Relaxed structures: Pm-3m Sr3BiN(100) on F-43m ZnS(100)

2 cells of Sr3BiN(100) on 4 of ZnS(100), with [001] along [001]; the film is strained by +3.1% and +3.1% in the plane and −1.2% along its normal. The learned potential PET-MAD placed the film on the substrate, for up to three pairs of terminations. DFT then relaxed up to 6 Å on each side of the interface, with the rest of the substrate held and the rest of the film rigid, and the same atoms of each slab alone.

The interface (10 Bi, 10 N, 28 S, 30 Sr and 28 Zn atoms), relaxed in r2SCAN+rVV10:
106
Lattice="3.7975 3.7975 0 -7.595 7.595 0 0 0 60.48" pbc="T T F"
S -0.005 1.899 7.208
S -3.802 5.696 7.208
Zn -0.004 0.452 8.817
Zn -0.002 3.349 8.816
Zn -3.801 4.25 8.817
Zn -3.8 7.146 8.816
S -1.902 3.8 10.079
S 1.893 3.801 10.081
S -5.699 7.598 10.079
S -1.905 7.598 10.081
Zn -1.876 5.699 11.433
Zn 1.87 5.699 11.435
Zn -5.673 9.497 11.433
Zn -1.927 9.497 11.435
S -0.003 1.899 12.761
S -3.8 5.696 12.761
S -0.003 5.697 12.79
S -3.8 9.494 12.79
Zn 0 0 14.116
Zn -3.798 3.798 14.116
Zn 0 3.798 14.116
Zn -3.798 7.595 14.116
S -1.899 3.797 15.459
S 1.899 3.797 15.459
S -5.696 7.595 15.459
S -1.899 7.595 15.459
Zn -1.899 1.899 16.801
Zn 1.899 1.899 16.801
Zn -5.696 5.696 16.801
Zn -1.899 5.696 16.801
S 0 1.899 18.144
S -3.798 5.696 18.144
S 0 5.696 18.144
S -3.798 9.494 18.144
Zn 0 0 19.487
Zn -3.798 3.798 19.487
Zn 0 3.798 19.487
Zn -3.798 7.595 19.487
S -1.893 3.822 20.835
S 1.898 3.795 20.826
S -5.704 7.567 20.836
S -1.9 7.596 20.797
Zn 1.879 5.7 22.159
Zn -1.8 5.752 22.161
Zn -2.009 9.436 22.166
Zn -5.68 9.486 22.161
S -3.802 5.696 23.406
S -0.003 1.898 23.47
S 0.04 5.683 23.585
S -3.848 9.502 23.593
Zn -3.098 3.851 24.52
Zn -4.51 7.537 24.529
Zn 0.379 3.513 25.062
Zn 3.402 4.097 25.072
N 1.886 3.808 26.184
S -1.734 4.019 26.255
S -5.875 7.362 26.263
Sr 0.6 5.529 27.312
Sr -4.446 9.678 27.311
Sr -3.897 5.781 30.315
Sr -0.089 1.987 30.41
Bi -0.083 5.778 30.546
Bi -3.913 9.594 30.563
N -0.098 1.988 32.823
N -3.895 5.785 32.777
Sr -1.995 7.681 32.847
Sr -2.002 3.894 32.865
Sr 1.8 3.89 32.89
Sr -5.787 7.674 32.873
Sr -0.098 1.988 35.44
Sr -3.895 5.785 35.44
Bi -0.098 5.785 35.44
Bi -3.895 9.583 35.44
N -0.098 1.988 38.015
Sr -1.996 3.886 38.015
Sr 1.801 3.886 38.015
N -3.895 5.785 38.015
Sr -5.794 7.684 38.015
Sr -1.996 7.684 38.015
Sr -0.098 1.988 40.589
Sr -3.895 5.785 40.589
Bi -0.098 5.785 40.589
Bi -3.895 9.583 40.589
N -0.098 1.988 43.164
Sr -1.996 3.886 43.164
Sr 1.801 3.886 43.164
N -3.895 5.785 43.164
Sr -5.794 7.684 43.164
Sr -1.996 7.684 43.164
Sr -0.098 1.988 45.738
Sr -3.895 5.785 45.738
Bi -0.098 5.785 45.738
Bi -3.895 9.583 45.738
Sr -2.007 3.898 48.165
Sr 1.828 3.863 48.318
N -3.9 5.79 48.27
Sr -2.013 7.704 48.323
N -0.108 2.001 48.38
Sr -5.754 7.645 48.435
Bi -0.078 5.768 50.652
Sr -0.276 2.166 50.795
Sr -3.553 5.445 50.874
Bi -3.919 9.612 50.945
N -4.003 5.911 53.234
Sr -5.58 7.474 53.17
Sr -1.714 7.396 53.316

The strained slab of Pm-3m Sr3BiN(100) alone (10 Bi, 10 N and 30 Sr atoms), relaxed in r2SCAN+rVV10:
50
Lattice="3.7975 3.7975 0 -7.595 7.595 0 0 0 40.32" pbc="T T F"
Sr 2.104 3.659 7.45
N -0.348 2.029 7.538
Sr -1.857 3.677 7.657
Bi -0.174 5.8 9.816
Sr 0.246 1.673 9.886
Sr -4.087 5.972 9.969
Bi -3.872 9.562 10.095
Sr -1.972 3.842 12.307
Sr 1.782 3.902 12.426
N -3.932 5.804 12.377
Sr -1.997 7.669 12.44
N -0.121 1.988 12.46
Sr -5.815 7.69 12.588
Sr -0.113 1.988 15.016
Sr -3.91 5.786 15.016
Bi -0.113 5.786 15.016
Bi -3.911 9.583 15.016
N -0.113 1.988 17.59
Sr -2.012 3.887 17.59
Sr 1.786 3.887 17.59
N -3.91 5.786 17.59
Sr -5.809 7.684 17.59
Sr -2.012 7.684 17.59
Sr -0.113 1.988 20.164
Sr -3.91 5.786 20.164
Bi -0.113 5.786 20.164
Bi -3.911 9.583 20.164
N -0.113 1.988 22.739
Sr -2.012 3.887 22.739
Sr 1.786 3.887 22.739
N -3.91 5.786 22.739
Sr -5.809 7.684 22.739
Sr -2.012 7.684 22.739
Sr -0.113 1.988 25.313
Sr -3.91 5.786 25.313
Bi -0.113 5.786 25.313
Bi -3.911 9.583 25.313
Sr -2.023 3.898 27.74
N -3.915 5.79 27.846
Sr 1.813 3.863 27.893
Sr -2.028 7.704 27.898
N -0.123 2.002 27.955
Sr -5.769 7.646 28.01
Bi -0.093 5.768 30.227
Sr -0.292 2.167 30.37
Sr -3.568 5.446 30.45
Bi -3.934 9.613 30.52
Sr -5.595 7.474 32.745
N -4.018 5.911 32.809
Sr -1.729 7.396 32.891

The interface (10 Bi, 10 N, 28 S, 30 Sr and 28 Zn atoms), relaxed in r2SCAN+rVV10:
106
Lattice="3.7975 3.7975 0 -7.595 7.595 0 0 0 57.6" pbc="T T F"
Zn 1.893 1.901 6.551
Zn -1.904 5.698 6.551
S 0.205 5.699 6.747
S -3.593 9.496 6.747
S -0.215 1.901 6.752
S -4.012 5.699 6.752
Zn -0.002 0.001 8.138
Zn -3.799 3.799 8.138
Zn -0.002 3.801 8.138
Zn -3.8 7.598 8.138
S -1.901 3.815 9.49
S 1.896 3.783 9.489
S -5.698 7.613 9.49
S -1.901 7.58 9.489
Zn -1.898 1.899 10.829
Zn 1.899 1.901 10.85
Zn -5.696 5.696 10.829
Zn -1.898 5.698 10.85
S 0 1.899 12.172
S -3.798 5.696 12.172
S 0 5.696 12.172
S -3.798 9.494 12.172
Zn 0 0 13.515
Zn -3.798 3.798 13.515
Zn 0 3.798 13.515
Zn -3.798 7.595 13.515
S -1.899 3.797 14.857
S 1.899 3.797 14.857
S -5.696 7.595 14.857
S -1.899 7.595 14.857
Zn -1.899 1.899 16.2
Zn 1.899 1.899 16.2
Zn -5.696 5.696 16.2
Zn -1.899 5.696 16.2
S 0 1.899 17.542
S -3.798 5.696 17.542
S 0 5.696 17.542
S -3.798 9.494 17.542
Zn -0.012 3.797 18.868
Zn -7.584 7.597 18.89
Zn -3.788 7.593 18.876
Zn -0.004 7.597 18.889
S -1.898 3.803 20.209
S 1.885 3.815 20.181
S -5.665 7.612 20.245
S -1.91 7.585 20.257
Zn -1.899 1.899 21.555
Zn 1.857 1.986 21.573
Zn -1.82 5.646 21.597
Zn -1.952 9.499 21.571
S -0.017 1.728 22.874
S -3.787 5.508 22.997
S 0.044 5.805 22.963
Zn -3.9 7.635 23.025
S -3.82 9.748 22.987
Zn -0.173 3.718 23.908
Sr 2.086 5.368 25.519
N -0.589 3.804 25.715
Sr -2.074 5.62 25.651
Bi -0.43 7.73 27.968
Sr -0.114 3.679 28.113
Sr -4.376 7.909 28.127
Bi 3.422 3.907 28.32
Sr -2.273 5.799 30.48
N -4.215 7.739 30.547
N -0.414 3.931 30.644
Sr 1.485 5.854 30.622
Sr -2.278 9.602 30.607
Sr 1.496 2.031 30.766
Sr -0.399 3.928 33.198
Bi 3.399 3.928 33.198
Sr -4.196 7.726 33.198
Bi -0.399 7.726 33.198
Sr 1.5 2.029 35.773
N -0.399 3.928 35.773
Sr -2.297 5.827 35.773
Sr 1.5 5.827 35.773
N -4.196 7.726 35.773
Sr -2.297 9.624 35.773
Sr -0.399 3.928 38.347
Bi 3.399 3.928 38.347
Sr -4.196 7.726 38.347
Bi -0.399 7.726 38.347
Sr 1.5 2.029 40.921
N -0.399 3.928 40.921
Sr -2.297 5.827 40.921
Sr 1.5 5.827 40.921
N -4.196 7.726 40.921
Sr -2.297 9.624 40.921
Sr -0.399 3.928 43.496
Bi 3.399 3.928 43.496
Sr -4.196 7.726 43.496
Bi -0.399 7.726 43.496
Sr -2.308 5.838 45.922
N -4.201 7.73 46.028
N -0.409 3.942 46.138
Sr 1.527 5.803 46.076
Sr -2.314 9.644 46.081
Sr 1.54 1.991 46.193
Bi -0.379 7.708 48.41
Sr -0.577 4.106 48.553
Sr -3.854 7.385 48.632
Bi 3.375 3.958 48.703
Sr 1.715 1.819 50.928
N -4.304 7.851 50.991
Sr -2.015 9.336 51.073
